Relaxed structures from a DFT study of N on C's site in TiC (Fm-3m)

They can include metastable forms and reference structures, such as a clean host or a free molecule. Learned potentials proposed many of the starting structures, and made any amorphous part.

A periodic cell (C63NTi64), relaxed in PBEsol:
128
Lattice="0 8.5862 8.5862 8.5862 0 8.5862 8.5862 8.5862 0" pbc="T T T"
Ti 2.146 2.146 0.003
Ti 6.439 6.439 -0.001
Ti 2.146 0.003 2.145
Ti 0.004 2.146 2.145
N 2.146 2.146 2.145
Ti 4.288 2.145 2.145
Ti 2.146 4.288 2.145
C 4.287 4.287 2.145
C 6.439 6.439 2.145
C 8.591 8.59 2.145
Ti 2.146 2.145 4.287
C 4.287 2.146 4.287
Ti -0.001 4.292 4.292
C 2.146 4.287 4.287
Ti 4.293 4.292 4.292
C 6.439 4.291 4.291
Ti 8.586 4.292 4.292
C 4.292 6.438 4.291
Ti 6.439 6.439 4.291
C 8.587 6.439 4.291
Ti 4.293 8.585 4.292
C 6.44 8.586 4.291
Ti 8.586 8.585 4.292
C 10.732 8.59 4.287
C 8.591 10.732 4.287
Ti 6.439 0 6.438
C 6.439 2.146 6.438
C 4.292 4.291 6.438
Ti 6.439 4.291 6.438
C 8.587 4.291 6.439
Ti 0 6.439 6.438
C 2.146 6.439 6.438
Ti 4.292 6.439 6.438
C 6.439 6.439 6.438
Ti 8.586 6.439 6.438
C 10.732 6.439 6.438
Ti 12.878 6.439 6.438
C 4.292 8.586 6.439
Ti 6.439 8.586 6.438
C 8.587 8.586 6.438
Ti 10.732 8.586 6.439
C 12.878 8.586 6.438
C 6.439 10.732 6.438
Ti 8.587 10.732 6.439
C 10.732 10.732 6.433
Ti 12.878 10.732 6.439
Ti 6.439 12.878 6.438
C 8.587 12.877 6.438
Ti 10.732 12.877 6.439
C 8.591 2.146 8.59
Ti 4.293 4.292 8.585
C 6.44 4.291 8.586
Ti 8.586 4.292 8.585
C 10.732 4.287 8.59
C 4.292 6.439 8.586
Ti 6.439 6.439 8.585
C 8.587 6.438 8.586
Ti 10.732 6.439 8.586
C 12.878 6.438 8.586
Ti -0.001 8.585 8.585
C 2.146 8.591 8.59
Ti 4.293 8.585 8.585
C 6.439 8.586 8.586
Ti 8.586 8.585 8.585
C 10.732 8.585 8.585
Ti 12.879 8.585 8.585
C 15.026 8.586 8.586
C 4.287 10.732 8.59
Ti 6.44 10.732 8.586
C 8.585 10.732 8.585
Ti 10.732 10.732 8.585
C 12.879 10.732 8.585
Ti 15.025 10.732 8.586
Ti 4.293 12.879 8.585
C 6.439 12.877 8.586
Ti 8.586 12.878 8.585
C 10.732 12.879 8.585
C 8.587 15.025 8.586
Ti 10.732 15.024 8.586
C 8.591 4.287 10.731
C 6.439 6.439 10.731
Ti 8.587 6.439 10.731
C 10.732 6.433 10.731
Ti 12.878 6.439 10.731
C 4.287 8.59 10.731
Ti 6.44 8.586 10.731
C 8.585 8.585 10.731
Ti 10.732 8.586 10.731
C 12.879 8.585 10.731
Ti 15.025 8.586 10.731
C 6.434 10.732 10.731
Ti 8.586 10.732 10.731
C 10.732 10.732 10.731
Ti 12.878 10.732 10.731
C 15.031 10.732 10.731
Ti 6.44 12.877 10.731
C 8.585 12.879 10.731
Ti 10.732 12.878 10.731
C 12.879 12.879 10.731
Ti 15.025 12.877 10.731
Ti 8.587 15.024 10.731
C 10.732 15.03 10.731
Ti 12.878 15.024 10.731
Ti 6.439 6.439 12.877
C 8.587 6.438 12.877
Ti 10.732 6.439 12.877
Ti 4.293 8.585 12.878
C 6.439 8.586 12.877
Ti 8.586 8.585 12.878
C 10.732 8.585 12.878
Ti 6.44 10.732 12.877
C 8.585 10.732 12.878
Ti 10.732 10.732 12.878
C 12.879 10.732 12.878
Ti 15.025 10.732 12.877
C 10.732 12.879 12.878
Ti 12.879 12.878 12.878
C 15.026 12.877 12.877
Ti 10.732 15.024 12.877
C 12.878 15.025 12.877
C 8.587 8.586 15.025
Ti 10.732 8.586 15.024
Ti 8.587 10.732 15.024
C 10.732 10.732 15.03
Ti 12.878 10.732 15.024
Ti 10.732 12.877 15.024
C 12.878 12.877 15.025
C 15.025 15.025 15.025
